Relaxed structures from a DFT study of these cases:
- Al in place of one Ni atom 1.4 Å below the Al-terminated NiAl(100) surface
- Al in place of one Ni atom 4.3 Å below the Al-terminated NiAl(100) surface

They can include metastable forms, forms that only their symmetry keeps from distorting, and reference structures, such as a clean host or a free molecule. Many lattices were held, and may come from another functional. Learned potentials proposed many of the starting structures, and made any amorphous part.

A slab (40 Al and 32 Ni atoms), relaxed in rev-vdW-DF2 with the first 24 atoms held:
72
Lattice="8.1419 0 0 0 8.1419 0 0 0 25" pbc="T T F"
Al 2.035 0 5.5
Al 6.106 0 5.5
Al 0 2.035 5.5
Al 4.071 2.035 5.5
Al 2.035 4.071 5.5
Al 6.106 4.071 5.5
Al 0 6.106 5.5
Al 4.071 6.106 5.5
Ni 0 0 6.939
Ni 4.071 0 6.939
Ni 2.035 2.035 6.939
Ni 6.106 2.035 6.939
Ni 0 4.071 6.939
Ni 4.071 4.071 6.939
Ni 2.035 6.106 6.939
Ni 6.106 6.106 6.939
Al 2.035 0 8.379
Al 6.106 0 8.379
Al 0 2.035 8.379
Al 4.071 2.035 8.379
Al 2.035 4.071 8.379
Al 6.106 4.071 8.379
Al 0 6.106 8.379
Al 4.071 6.106 8.379
Ni 0.001 0 9.835
Ni 4.071 0 9.834
Ni 2.035 2.035 9.835
Ni 6.106 2.035 9.835
Ni 0 4.071 9.835
Ni 4.071 4.071 9.835
Ni 2.035 6.106 9.834
Ni 6.106 6.106 9.834
Al 2.036 0 11.258
Al 6.107 0 11.258
Al 0 2.035 11.258
Al 4.07 2.035 11.258
Al 2.035 4.07 11.258
Al 6.106 4.071 11.258
Al 0 6.106 11.258
Al 4.071 6.106 11.258
Ni 4.071 -0.001 12.681
Ni 2.035 2.034 12.681
Ni 6.105 2.035 12.681
Ni 4.07 4.071 12.681
Ni 8.141 4.07 12.68
Ni 2.035 6.106 12.68
Ni 6.106 6.106 12.681
Ni 0 8.141 12.681
Al 6.106 0 14.133
Al 4.07 2.035 14.133
Al 8.14 2.034 14.132
Al 2.034 4.07 14.133
Al 6.105 4.07 14.132
Al 0 6.105 14.133
Al 4.07 6.106 14.133
Al 2.036 8.139 14.133
Ni 4.072 0 15.633
Ni 2.033 2.032 15.627
Ni 6.104 2.035 15.632
Ni 4.068 4.07 15.629
Ni 8.139 4.068 15.631
Ni 2.035 6.103 15.635
Ni 6.107 6.106 15.63
Ni 0.001 8.139 15.63
Al 4.068 2.035 16.991
Al 8.14 2.033 16.991
Al 2.033 4.067 16.991
Al 6.103 4.07 16.99
Al 4.071 6.105 16.99
Al 8.14 6.104 16.991
Al 2.036 8.14 16.99
Al 6.107 8.141 16.99

A slab (41 Al and 31 Ni atoms), relaxed in rev-vdW-DF2 with the first 24 atoms held:
72
Lattice="8.1419 0 0 0 8.1419 0 0 0 25" pbc="T T F"
Al 2.035 0 5.5
Al 6.106 0 5.5
Al 0 2.035 5.5
Al 4.071 2.035 5.5
Al 2.035 4.071 5.5
Al 6.106 4.071 5.5
Al 0 6.106 5.5
Al 4.071 6.106 5.5
Ni 0 0 6.939
Ni 4.071 0 6.939
Ni 2.035 2.035 6.939
Ni 6.106 2.035 6.939
Ni 0 4.071 6.939
Ni 4.071 4.071 6.939
Ni 2.035 6.106 6.939
Ni 6.106 6.106 6.939
Al 2.035 0 8.379
Al 6.106 0 8.379
Al 0 2.035 8.379
Al 4.071 2.035 8.379
Al 2.035 4.071 8.379
Al 6.106 4.071 8.379
Al 0 6.106 8.379
Al 4.071 6.106 8.379
Ni 0 0 9.835
Ni 4.071 0 9.834
Ni 2.038 2.033 9.841
Ni 6.113 2.042 9.829
Ni 0 4.071 9.832
Ni 4.071 4.071 9.835
Ni 2.029 6.1 9.829
Ni 6.104 6.109 9.841
Al 6.103 0.009 11.254
Al 0.012 2.044 11.253
Al 4.08 2.031 11.254
Al 2.027 4.059 11.253
Al 6.114 4.083 11.253
Al 4.062 6.11 11.254
Al 8.13 6.099 11.253
Al 2.04 8.133 11.254
Ni 0.001 0.002 12.654
Ni 2.058 2.013 12.69
Ni 6.13 2.058 12.655
Ni -0.001 4.072 12.746
Ni 4.069 4.07 12.653
Ni 2.014 6.083 12.655
Ni 6.085 6.128 12.689
Ni 4.072 8.141 12.692
Al 6.11 0.068 14.134
Al 0.022 1.976 14.11
Al 4.141 2.037 14.133
Al 2.095 4.049 14.11
Al 6.043 4.091 14.106
Al 4.003 6.102 14.134
Al 8.122 6.169 14.106
Al 2.034 8.071 14.133
Ni 2.11 1.961 15.507
Ni 6.04 6.173 15.508
Ni 0.002 0.001 15.603
Ni 4.07 4.068 15.604
Ni 4.073 8.139 15.58
Ni 6.339 2.271 15.827
Al 8.134 4.079 15.773
Ni 1.801 5.874 15.827
Al 6.081 0.083 16.952
Al 4.154 2.006 16.953
Al 3.989 6.132 16.953
Al 2.065 8.059 16.953
Al 0.203 1.888 17.207
Al 2.183 3.867 17.207
Al 5.952 4.272 17.22
Al 7.94 6.261 17.221

A slab (41 Al and 31 Ni atoms), relaxed in rev-vdW-DF2 with the first 24 atoms held:
72
Lattice="8.1419 0 0 0 8.1419 0 0 0 25" pbc="T T F"
Al 2.035 0 5.5
Al 6.106 0 5.5
Al 0 2.035 5.5
Al 4.071 2.035 5.5
Al 2.035 4.071 5.5
Al 6.106 4.071 5.5
Al 0 6.106 5.5
Al 4.071 6.106 5.5
Ni 0 0 6.939
Ni 4.071 0 6.939
Ni 2.035 2.035 6.939
Ni 6.106 2.035 6.939
Ni 0 4.071 6.939
Ni 4.071 4.071 6.939
Ni 2.035 6.106 6.939
Ni 6.106 6.106 6.939
Al 2.035 0 8.379
Al 6.106 0 8.379
Al 0 2.035 8.379
Al 4.071 2.035 8.379
Al 2.035 4.071 8.379
Al 6.106 4.071 8.379
Al 0 6.106 8.379
Al 4.071 6.106 8.379
Ni 4.071 0 9.81
Ni 2.041 2.041 9.837
Ni 6.101 2.041 9.836
Ni 0 4.071 9.81
Ni 2.041 6.101 9.837
Ni 6.101 6.101 9.836
Ni 0 0 9.886
Ni 4.071 4.071 9.859
Al 2.1 0 11.216
Al 6.043 0 11.216
Al 0 2.099 11.216
Al 0 6.042 11.216
Al 4.071 2.045 11.285
Al 2.045 4.071 11.285
Al 6.097 4.071 11.285
Al 4.071 6.096 11.285
Ni 4.072 0 12.674
Ni 1.989 1.988 12.724
Ni 6.154 1.988 12.724
Ni 0 4.071 12.674
Ni 4.071 4.07 12.71
Ni 1.988 6.154 12.724
Ni 6.153 6.153 12.724
Al 0 0 12.807
Al 4.071 2.037 14.17
Al 2.037 4.071 14.169
Al 6.104 4.071 14.17
Al 4.071 6.104 14.169
Al 2.198 0 14.257
Al 5.945 0 14.257
Al 0 2.197 14.257
Al 0 5.944 14.257
Ni 0.001 -0.001 15.37
Ni 4.071 4.071 15.58
Ni 2.04 2.039 15.689
Ni 6.103 2.039 15.69
Ni 2.039 6.102 15.688
Ni 6.103 6.102 15.69
Ni 4.071 0.001 15.9
Ni -0.001 4.07 15.9
Al 1.944 0 17.065
Al 6.198 0 17.065
Al 0 1.943 17.065
Al 4.071 2.086 17.061
Al 2.086 4.071 17.061
Al 6.055 4.07 17.062
Al 4.07 6.056 17.061
Al 0 6.197 17.065
